Relaxed structures from a DFT study of AlMe2Cl adsorbed on Ge(100)-(2×1), with one OH and one H on each dimer, and every OH on the same side of the row

They can include metastable forms and reference structures, such as a clean host or a free molecule. Learned potentials proposed many of the starting structures, and made any amorphous part.

A slab (AlC2ClGe56H30O4), relaxed in r2SCAN+rVV10 with the first 32 atoms held:
94
Lattice="11.3135 0 0 0 11.3135 0 0 0 32" pbc="T T F"
H 3.679 0.85 5.012
H 9.329 0.845 5
H 4.81 1.982 5.005
H 10.466 1.981 5.005
H 0.845 3.673 5
H 6.507 3.678 5.011
H 1.98 4.81 5.005
H 7.639 4.811 5.005
H 3.673 6.502 5
H 9.335 6.507 5.012
H 4.809 7.638 5.005
H 10.467 7.639 5.005
H 0.85 9.335 5.012
H 6.502 9.33 5
H 1.982 10.467 5.005
H 7.637 10.466 5.005
Ge 2.828 0 5.94
Ge 8.485 0 5.94
Ge 0 2.828 5.94
Ge 5.657 2.828 5.94
Ge 2.828 5.657 5.94
Ge 8.485 5.657 5.94
Ge 0 8.485 5.94
Ge 5.657 8.485 5.94
Ge 1.414 1.414 7.354
Ge 7.071 1.414 7.354
Ge 4.243 4.243 7.354
Ge 9.899 4.243 7.354
Ge 1.414 7.071 7.354
Ge 7.071 7.071 7.354
Ge 4.243 9.899 7.354
Ge 9.899 9.899 7.354
Ge 11.288 0.019 8.761
Ge 8.492 2.804 8.758
Ge 2.809 2.853 8.762
Ge 0.027 5.65 8.761
Ge 5.633 5.675 8.763
Ge 2.843 8.45 8.756
Ge 8.468 8.508 8.764
Ge 5.689 11.3 8.757
Ge 4.27 1.435 10.084
Ge 7.058 4.232 10.098
Ge 9.917 7.09 10.1
Ge 1.396 9.872 10.082
Ge 9.881 1.408 10.246
Ge 1.423 4.26 10.251
Ge 4.228 7.056 10.255
Ge 7.078 9.909 10.252
Ge 8.524 5.626 11.419
Ge 2.88 11.26 11.378
Ge 5.63 2.86 11.515
Ge 11.302 8.505 11.521
Ge 8.478 0.009 11.739
Ge 11.292 2.848 11.664
Ge 5.658 8.476 11.674
Ge 2.815 5.664 11.754
Ge 1.493 1.306 12.822
Ge 7.162 6.976 12.901
Ge 6.992 1.51 13.035
Ge 9.832 4.314 13.022
Ge 4.18 9.949 12.992
Ge 4.295 4.209 13.125
Ge 1.322 7.144 13.063
Ge 9.941 9.847 13.106
Ge 3.326 2.19 14.144
Ge 0.617 10.827 14.204
Ge 5.148 0.479 14.269
Ge 7.979 3.356 14.304
Ge 6.25 5.181 14.274
Ge 10.776 6.168 14.311
Ge 8.962 7.91 14.264
Ge 2.335 8.998 14.287
H 5.44 0.133 15.734
H 8.368 2.993 15.743
H 2.706 8.703 15.746
O 0.525 0.417 15.797
O 2.537 2.364 15.842
H 11.11 5.786 15.756
O 6.087 5.941 15.888
O 8.378 8.32 15.905
H 1.784 1.737 15.953
Cl 2.914 5.467 16.146
H 5.185 5.821 16.233
H 7.672 7.707 16.161
H 5.52 3.038 16.472
H 0.213 11.203 16.54
Al 3.083 3.513 17.204
C 4.987 3.105 17.43
H 5.126 2.139 17.928
H 5.526 3.851 18.021
H 0.728 3.507 18.224
C 1.738 3.326 18.603
H 1.744 2.326 19.049
H 1.899 4.034 19.421

A slab (AlC2ClGe56H30O4), relaxed in r2SCAN+rVV10 with the first 32 atoms held:
94
Lattice="11.3135 0 0 0 11.3135 0 0 0 32" pbc="T T F"
H 3.679 0.85 5.012
H 9.329 0.845 5
H 4.81 1.982 5.005
H 10.466 1.981 5.005
H 0.845 3.673 5
H 6.507 3.678 5.011
H 1.98 4.81 5.005
H 7.639 4.811 5.005
H 3.673 6.502 5
H 9.335 6.507 5.012
H 4.809 7.638 5.005
H 10.467 7.639 5.005
H 0.85 9.335 5.012
H 6.502 9.33 5
H 1.982 10.467 5.005
H 7.637 10.466 5.005
Ge 2.828 0 5.94
Ge 8.485 0 5.94
Ge 0 2.828 5.94
Ge 5.657 2.828 5.94
Ge 2.828 5.657 5.94
Ge 8.485 5.657 5.94
Ge 0 8.485 5.94
Ge 5.657 8.485 5.94
Ge 1.414 1.414 7.354
Ge 7.071 1.414 7.354
Ge 4.243 4.243 7.354
Ge 9.899 4.243 7.354
Ge 1.414 7.071 7.354
Ge 7.071 7.071 7.354
Ge 4.243 9.899 7.354
Ge 9.899 9.899 7.354
Ge 11.296 0.023 8.764
Ge 2.803 2.848 8.761
Ge 8.518 2.815 8.756
Ge 0.007 5.633 8.758
Ge 5.637 5.682 8.763
Ge 2.855 8.478 8.761
Ge 8.461 8.503 8.764
Ge 5.671 11.279 8.756
Ge 4.224 1.387 10.081
Ge 7.098 4.263 10.084
Ge 9.886 7.061 10.098
Ge 1.432 9.919 10.1
Ge 1.395 4.237 10.246
Ge 9.906 1.424 10.252
Ge 4.25 7.089 10.251
Ge 7.056 9.886 10.255
Ge 5.708 2.775 11.377
Ge 0.038 8.455 11.42
Ge 2.817 0.02 11.521
Ge 8.458 5.688 11.514
Ge 11.305 2.838 11.739
Ge 2.807 5.678 11.664
Ge 8.486 11.306 11.675
Ge 5.642 8.494 11.754
Ge 4.321 4.135 12.82
Ge 9.99 9.805 12.903
Ge 7.007 1.466 12.993
Ge 9.819 4.339 13.035
Ge 1.347 7.143 13.023
Ge 1.455 1.362 13.105
Ge 7.123 7.038 13.123
Ge 4.15 9.973 13.064
Ge 6.153 5.021 14.143
Ge 3.444 2.343 14.202
Ge 5.162 0.515 14.288
Ge 7.975 3.31 14.27
Ge 10.807 6.184 14.303
Ge 9.078 8.008 14.275
Ge 2.29 8.998 14.312
Ge 0.476 10.74 14.264
H 5.532 0.222 15.747
H 8.268 2.966 15.736
H 11.194 5.821 15.743
O 3.349 3.249 15.794
O 5.356 5.199 15.837
H 2.622 8.616 15.757
H 4.604 4.57 15.946
O 8.914 8.76 15.892
O 11.208 11.152 15.906
Cl 5.735 8.307 16.113
H 8.01 8.647 16.231
H 10.505 10.537 16.165
H 3.036 2.723 16.537
H 8.324 5.883 16.545
Al 5.868 6.365 17.2
C 7.762 5.956 17.486
H 7.884 4.993 17.993
H 3.479 6.385 18.134
H 8.284 6.704 18.089
C 4.474 6.203 18.553
H 4.456 5.21 19.013
H 4.608 6.922 19.366

A slab (AlC2ClGe56H30O4), relaxed in r2SCAN+rVV10 with the first 32 atoms held:
94
Lattice="11.3135 0 0 0 11.3135 0 0 0 32" pbc="T T F"
H 3.679 0.85 5.012
H 9.329 0.845 5
H 4.81 1.982 5.005
H 10.466 1.981 5.005
H 0.845 3.673 5
H 6.507 3.678 5.011
H 1.98 4.81 5.005
H 7.639 4.811 5.005
H 3.673 6.502 5
H 9.335 6.507 5.012
H 4.809 7.638 5.005
H 10.467 7.639 5.005
H 0.85 9.335 5.012
H 6.502 9.33 5
H 1.982 10.467 5.005
H 7.637 10.466 5.005
Ge 2.828 0 5.94
Ge 8.485 0 5.94
Ge 0 2.828 5.94
Ge 5.657 2.828 5.94
Ge 2.828 5.657 5.94
Ge 8.485 5.657 5.94
Ge 0 8.485 5.94
Ge 5.657 8.485 5.94
Ge 1.414 1.414 7.354
Ge 7.071 1.414 7.354
Ge 4.243 4.243 7.354
Ge 9.899 4.243 7.354
Ge 1.414 7.071 7.354
Ge 7.071 7.071 7.354
Ge 4.243 9.899 7.354
Ge 9.899 9.899 7.354
Ge 11.29 0.019 8.76
Ge 8.495 2.811 8.76
Ge 2.807 2.853 8.758
Ge 0.022 5.646 8.764
Ge 5.634 5.677 8.763
Ge 2.848 8.455 8.757
Ge 8.467 8.506 8.761
Ge 5.687 11.292 8.758
Ge 4.258 1.424 10.077
Ge 7.062 4.242 10.102
Ge 9.906 7.084 10.103
Ge 1.405 9.88 10.081
Ge 9.886 1.413 10.242
Ge 1.421 4.254 10.251
Ge 4.236 7.062 10.256
Ge 7.077 9.897 10.254
Ge 2.861 11.282 11.4
Ge 5.638 2.839 11.482
Ge 8.497 5.652 11.452
Ge 0.002 8.492 11.495
Ge 8.485 0.002 11.719
Ge 11.299 2.84 11.675
Ge 2.828 5.656 11.737
Ge 5.663 8.473 11.699
Ge 1.499 1.327 12.883
Ge 6.99 1.493 13.012
Ge 9.829 4.317 13.012
Ge 7.142 6.975 12.995
Ge 1.34 7.139 13.043
Ge 4.173 9.961 12.99
Ge 4.322 4.188 13.069
Ge 9.966 9.845 13.06
Ge 3.327 2.25 14.202
Ge 0.607 10.814 14.216
Ge 5.132 0.503 14.261
Ge 7.967 3.348 14.268
Ge 6.216 5.13 14.309
Ge 10.806 6.154 14.299
Ge 9.031 7.909 14.258
Ge 2.331 8.995 14.272
H 5.477 0.135 15.716
H 8.348 2.973 15.712
H 2.703 8.677 15.724
O 0.426 0.274 15.849
H 11.122 5.794 15.753
O 2.689 2.628 15.862
H 2.425 4.441 16.012
O 8.658 8.229 15.996
H 1.985 1.997 16.079
H 5.107 6.487 16.131
H 7.963 8.888 16.093
O 2.524 5.39 16.211
C 5.845 5.683 16.165
H 0.191 10.951 16.533
H 6.758 6.057 16.629
H 5.478 4.818 16.722
Al 3.242 5.69 17.719
Cl 3.349 7.722 18.279
H 3.875 3.359 18.502
C 3.76 4.33 18.988
H 4.696 4.581 19.492
H 3.002 4.219 19.769

A slab (Ge56H24O4), relaxed in r2SCAN+rVV10 with the first 32 atoms held:
84
Lattice="11.3135 0 0 0 11.3135 0 0 0 28" pbc="T T F"
H 3.679 0.85 5.012
H 9.329 0.845 5
H 4.81 1.982 5.005
H 10.466 1.981 5.005
H 0.845 3.673 5
H 6.507 3.678 5.011
H 1.98 4.81 5.005
H 7.639 4.811 5.005
H 3.673 6.502 5
H 9.335 6.507 5.012
H 4.809 7.638 5.005
H 10.467 7.639 5.005
H 0.85 9.335 5.012
H 6.502 9.33 5
H 1.982 10.467 5.005
H 7.637 10.466 5.005
Ge 2.828 0 5.94
Ge 8.485 0 5.94
Ge 0 2.828 5.94
Ge 5.657 2.828 5.94
Ge 2.828 5.657 5.94
Ge 8.485 5.657 5.94
Ge 0 8.485 5.94
Ge 5.657 8.485 5.94
Ge 1.414 1.414 7.354
Ge 7.071 1.414 7.354
Ge 4.243 4.243 7.354
Ge 9.899 4.243 7.354
Ge 1.414 7.071 7.354
Ge 7.071 7.071 7.354
Ge 4.243 9.899 7.354
Ge 9.899 9.899 7.354
Ge 11.292 0.021 8.761
Ge 2.807 2.849 8.76
Ge 8.505 2.809 8.76
Ge 0.019 5.636 8.76
Ge 5.636 5.678 8.761
Ge 2.849 8.466 8.76
Ge 8.464 8.506 8.761
Ge 5.676 11.293 8.76
Ge 4.244 1.416 10.092
Ge 7.074 4.247 10.092
Ge 9.901 7.073 10.092
Ge 1.418 9.903 10.092
Ge 9.898 1.414 10.249
Ge 1.411 4.241 10.249
Ge 4.241 7.071 10.249
Ge 7.068 9.898 10.249
Ge 5.669 2.822 11.456
Ge 8.494 5.654 11.463
Ge 0.013 8.479 11.457
Ge 2.837 11.311 11.463
Ge 8.481 0 11.703
Ge 11.31 2.828 11.707
Ge 2.825 5.657 11.703
Ge 5.653 8.485 11.707
Ge 1.486 1.343 13.006
Ge 7.001 1.483 13.015
Ge 4.318 4.17 12.992
Ge 9.827 4.312 13.017
Ge 7.143 7 13.006
Ge 1.344 7.14 13.015
Ge 9.975 9.826 12.992
Ge 4.171 9.969 13.017
Ge 3.378 2.297 14.243
Ge 6.198 5.119 14.245
Ge 9.035 7.954 14.243
Ge 0.541 10.776 14.245
Ge 5.146 0.51 14.276
Ge 7.972 3.337 14.277
Ge 10.803 6.166 14.276
Ge 2.316 8.994 14.277
H 5.51 0.151 15.725
H 8.336 2.975 15.725
H 11.166 5.807 15.725
H 2.679 8.632 15.725
O 0.142 0.039 15.902
O 3.011 2.907 15.897
O 5.799 5.696 15.902
O 8.668 8.564 15.897
H 5.175 5.103 16.337
H 10.832 10.76 16.337
H 2.417 2.312 16.369
H 8.074 7.969 16.369

The free adsorbate (AlC2ClH6), relaxed in r2SCAN+rVV10:
10
AlC2ClH6
Al 0.52 -0.219 -0.149
C -0.005 1.443 -0.996
H -0.033 1.331 -2.084
H 0.724 2.232 -0.793
H -0.984 1.798 -0.672
C -0.513 -1.245 1.128
H -1.574 -0.989 1.118
H -0.147 -1.061 2.144
H -0.416 -2.319 0.957
Cl 2.427 -0.971 -0.654
